Relaxed structures from a DFT study of SiH3Cl adsorbed on Si/Ti-terminated C54-TiSi2(131) (axes a < b < c)

They can include metastable forms and reference structures, such as a clean host or a free molecule. Learned potentials proposed many of the starting structures, and made any amorphous part.

A slab (ClH3Si49Ti24), relaxed in rev-vdW-DF2 with the first 36 atoms held:
77
Lattice="11.2998 0 0 -0.3276 9.7828 0 0 0 25" pbc="T T F"
Ti 2.534 0.134 6.02
Si -0.004 1.211 6
Si 8.731 2.317 6.04
Ti 6.192 3.394 6.02
Si 3.653 4.472 6
Si 1.088 5.578 6.04
Ti 9.849 6.655 6.02
Si 7.311 7.733 6
Si 4.746 8.839 6.04
Si 6.667 0.95 6.575
Si 4.103 2.057 6.615
Ti 1.564 3.134 6.596
Si 10.325 4.211 6.575
Si 7.76 5.317 6.615
Ti 5.221 6.395 6.596
Si 2.682 7.472 6.575
Si 0.117 8.578 6.615
Ti 8.879 9.656 6.596
Si 4.083 0.167 8.302
Si 1.518 1.274 8.342
Ti 10.279 2.351 8.322
Si 7.74 3.428 8.302
Si 5.175 4.535 8.342
Ti 2.636 5.612 8.322
Si 0.098 6.689 8.302
Si 8.832 7.796 8.342
Ti 6.294 8.873 8.322
Si 8.189 1.013 8.918
Ti 5.651 2.09 8.898
Si 3.112 3.168 8.878
Si 0.547 4.274 8.918
Ti 9.308 5.351 8.898
Si 6.769 6.428 8.878
Si 4.204 7.535 8.918
Ti 1.666 8.612 8.898
Si 10.427 9.69 8.878
Si 0.525 2.39 10.622
Si 4.175 5.653 10.645
Si 7.833 8.915 10.618
Si 5.61 0.248 10.677
Ti 3.049 1.316 10.67
Si 9.259 3.516 10.678
Ti 6.715 4.584 10.659
Si 1.607 6.782 10.705
Ti 10.353 7.86 10.661
Ti 9.73 1.042 11.186
Si 7.233 2.143 11.174
Si 4.627 3.237 11.249
Si 10.875 5.415 11.177
Ti 5.766 7.555 11.166
Si 3.245 8.661 11.196
Si 0.956 0.001 11.266
Ti 2.085 4.3 11.281
Si 8.268 6.521 11.26
Ti 7.142 0.279 12.879
Si 4.685 1.249 12.902
Ti 10.784 3.531 12.882
Si 8.332 4.54 12.886
Si 0.612 7.866 12.922
Si 1.947 2.407 12.951
Si 5.677 5.743 12.951
Ti 3.134 6.811 12.986
Si 9.3 9.006 12.972
Ti 6.207 3.255 13.437
Si 3.748 4.187 13.398
Si 0.934 5.479 13.447
Ti 9.823 6.54 13.442
Si 11.178 1.072 13.49
Si 8.743 2.108 13.518
Si 7.294 7.571 13.463
Si 4.871 8.579 13.458
Ti 2.239 9.738 13.573
H 3.359 6.146 14.698
Si 2.829 7.569 15.407
Cl 2.572 0.178 15.893
H 1.624 7.114 16.178
H 3.951 7.727 16.38

A slab (ClH3Si49Ti24), relaxed in rev-vdW-DF2 with the first 36 atoms held:
77
Lattice="11.2998 0 0 -0.3276 9.7828 0 0 0 25" pbc="T T F"
Ti 2.534 0.134 6.02
Si -0.004 1.211 6
Si 8.731 2.317 6.04
Ti 6.192 3.394 6.02
Si 3.653 4.472 6
Si 1.088 5.578 6.04
Ti 9.849 6.655 6.02
Si 7.311 7.733 6
Si 4.746 8.839 6.04
Si 6.667 0.95 6.575
Si 4.103 2.057 6.615
Ti 1.564 3.134 6.596
Si 10.325 4.211 6.575
Si 7.76 5.317 6.615
Ti 5.221 6.395 6.596
Si 2.682 7.472 6.575
Si 0.117 8.578 6.615
Ti 8.879 9.656 6.596
Si 4.083 0.167 8.302
Si 1.518 1.274 8.342
Ti 10.279 2.351 8.322
Si 7.74 3.428 8.302
Si 5.175 4.535 8.342
Ti 2.636 5.612 8.322
Si 0.098 6.689 8.302
Si 8.832 7.796 8.342
Ti 6.294 8.873 8.322
Si 8.189 1.013 8.918
Ti 5.651 2.09 8.898
Si 3.112 3.168 8.878
Si 0.547 4.274 8.918
Ti 9.308 5.351 8.898
Si 6.769 6.428 8.878
Si 4.204 7.535 8.918
Ti 1.666 8.612 8.898
Si 10.427 9.69 8.878
Ti 3.068 1.311 10.641
Si 0.518 2.383 10.632
Ti 6.695 4.595 10.648
Si 4.173 5.654 10.616
Si 7.836 8.927 10.632
Si 5.604 0.252 10.677
Si 9.258 3.514 10.68
Si 1.612 6.773 10.691
Ti 10.363 7.843 10.69
Si 7.214 2.153 11.176
Ti 2.104 4.293 11.181
Si 10.857 5.382 11.182
Si 8.26 6.532 11.245
Ti 5.744 7.567 11.184
Si 3.244 8.658 11.18
Ti 9.725 1.047 11.276
Si 4.6 3.268 11.278
Si 0.636 9.775 11.273
Si 8.245 4.605 12.814
Ti 7.145 0.292 12.897
Si 4.683 1.278 12.877
Si 2.05 2.434 12.89
Ti 3.152 6.801 12.891
Si 0.666 7.828 12.942
Ti 10.782 3.569 12.992
Si 5.634 5.741 12.961
Si 9.277 8.954 12.982
Ti 6.189 3.278 13.448
Si 1.153 5.377 13.396
Ti 2.237 9.769 13.444
Si 0.068 1.001 13.454
Si 8.674 2.207 13.508
Si 3.643 4.313 13.478
Si 7.2 7.591 13.467
Si 4.77 8.629 13.527
Ti 9.855 6.49 13.575
H 0.748 4.099 14.355
Si 9.664 4.035 15.257
H 8.211 4.06 15.675
Cl 9.919 6.484 15.909
H 10.431 3.697 16.507

A slab (ClH3Si49Ti24), relaxed in rev-vdW-DF2 with the first 36 atoms held:
77
Lattice="11.2998 0 0 -0.3276 9.7828 0 0 0 25" pbc="T T F"
Ti 2.534 0.134 6.02
Si -0.004 1.211 6
Si 8.731 2.317 6.04
Ti 6.192 3.394 6.02
Si 3.653 4.472 6
Si 1.088 5.578 6.04
Ti 9.849 6.655 6.02
Si 7.311 7.733 6
Si 4.746 8.839 6.04
Si 6.667 0.95 6.575
Si 4.103 2.057 6.615
Ti 1.564 3.134 6.596
Si 10.325 4.211 6.575
Si 7.76 5.317 6.615
Ti 5.221 6.395 6.596
Si 2.682 7.472 6.575
Si 0.117 8.578 6.615
Ti 8.879 9.656 6.596
Si 4.083 0.167 8.302
Si 1.518 1.274 8.342
Ti 10.279 2.351 8.322
Si 7.74 3.428 8.302
Si 5.175 4.535 8.342
Ti 2.636 5.612 8.322
Si 0.098 6.689 8.302
Si 8.832 7.796 8.342
Ti 6.294 8.873 8.322
Si 8.189 1.013 8.918
Ti 5.651 2.09 8.898
Si 3.112 3.168 8.878
Si 0.547 4.274 8.918
Ti 9.308 5.351 8.898
Si 6.769 6.428 8.878
Si 4.204 7.535 8.918
Ti 1.666 8.612 8.898
Si 10.427 9.69 8.878
Ti 3.037 1.331 10.63
Si 0.516 2.389 10.621
Si 4.17 5.652 10.607
Si 5.61 0.242 10.669
Si 9.262 3.508 10.676
Ti 6.702 4.581 10.678
Si 1.592 6.776 10.688
Ti 10.37 7.858 10.691
Si 7.845 8.914 10.654
Ti 9.741 1.044 11.22
Si 7.223 2.133 11.195
Si 4.595 3.275 11.231
Ti 2.084 4.305 11.194
Si 10.881 5.402 11.186
Ti 5.757 7.538 11.228
Si 3.201 8.665 11.166
Si 0.961 0.01 11.311
Si 8.284 6.505 11.265
Si 4.611 1.325 12.754
Ti 10.786 3.527 12.894
Si 8.335 4.522 12.92
Ti 3.128 6.756 12.863
Si 0.705 7.836 12.942
Ti 7.062 0.293 13.006
Si 1.978 2.477 12.962
Si 5.606 5.703 12.983
Si 9.318 9.021 13.026
Si 4.621 8.648 13.308
Ti 6.19 3.23 13.44
Ti 9.87 6.52 13.446
Si 7.39 7.48 13.402
Si -0.012 1.047 13.523
Si 8.768 2.089 13.546
Si 3.595 4.289 13.492
Si 1.105 5.35 13.53
Ti 2.607 0.042 13.588
H 6.261 9.545 14.729
Si 6.095 1.31 15.211
H 5.792 2.91 15.271
Cl 3.951 0.701 15.789
H 6.649 1.217 16.593

A slab (ClH3Si49Ti24), relaxed in rev-vdW-DF2 with the first 36 atoms held:
77
Lattice="11.2998 0 0 -0.3276 9.7828 0 0 0 25" pbc="T T F"
Ti 2.534 0.134 6.02
Si -0.004 1.211 6
Si 8.731 2.317 6.04
Ti 6.192 3.394 6.02
Si 3.653 4.472 6
Si 1.088 5.578 6.04
Ti 9.849 6.655 6.02
Si 7.311 7.733 6
Si 4.746 8.839 6.04
Si 6.667 0.95 6.575
Si 4.103 2.057 6.615
Ti 1.564 3.134 6.596
Si 10.325 4.211 6.575
Si 7.76 5.317 6.615
Ti 5.221 6.395 6.596
Si 2.682 7.472 6.575
Si 0.117 8.578 6.615
Ti 8.879 9.656 6.596
Si 4.083 0.167 8.302
Si 1.518 1.274 8.342
Ti 10.279 2.351 8.322
Si 7.74 3.428 8.302
Si 5.175 4.535 8.342
Ti 2.636 5.612 8.322
Si 0.098 6.689 8.302
Si 8.832 7.796 8.342
Ti 6.294 8.873 8.322
Si 8.189 1.013 8.918
Ti 5.651 2.09 8.898
Si 3.112 3.168 8.878
Si 0.547 4.274 8.918
Ti 9.308 5.351 8.898
Si 6.769 6.428 8.878
Si 4.204 7.535 8.918
Ti 1.666 8.612 8.898
Si 10.427 9.69 8.878
Si 0.518 2.39 10.643
Si 4.175 5.657 10.621
Si 7.842 8.911 10.622
Si 5.599 0.252 10.678
Ti 3.054 1.327 10.667
Si 9.251 3.523 10.701
Ti 6.693 4.596 10.662
Si 1.625 6.77 10.678
Ti 10.365 7.843 10.671
Si 7.215 2.151 11.178
Ti 2.105 4.297 11.171
Si 10.883 5.4 11.178
Ti 5.75 7.565 11.197
Si 3.243 8.666 11.182
Ti 9.729 1.038 11.275
Si 4.607 3.264 11.27
Si 8.269 6.52 11.257
Si 0.638 9.769 11.27
Ti 7.127 0.261 12.881
Si 4.677 1.28 12.878
Si 8.265 4.599 12.935
Ti 3.158 6.806 12.89
Si 0.7 7.804 12.93
Si 2.006 2.5 12.975
Ti 10.767 3.561 12.969
Si 5.631 5.745 12.968
Si 9.287 8.947 12.974
Si 0.089 0.975 13.417
Si 8.579 2.201 13.428
Si 1.169 5.359 13.434
Ti 2.558 0.002 13.455
Ti 6.169 3.279 13.451
Si 3.63 4.317 13.476
Ti 9.885 6.484 13.463
Si 7.256 7.567 13.494
Si 4.771 8.622 13.531
H 10.714 3.106 14.75
Si 10.236 4.59 15.325
H 9.941 6.195 15.326
H 9.019 4.142 16.073
Cl 0.429 4.704 16.802
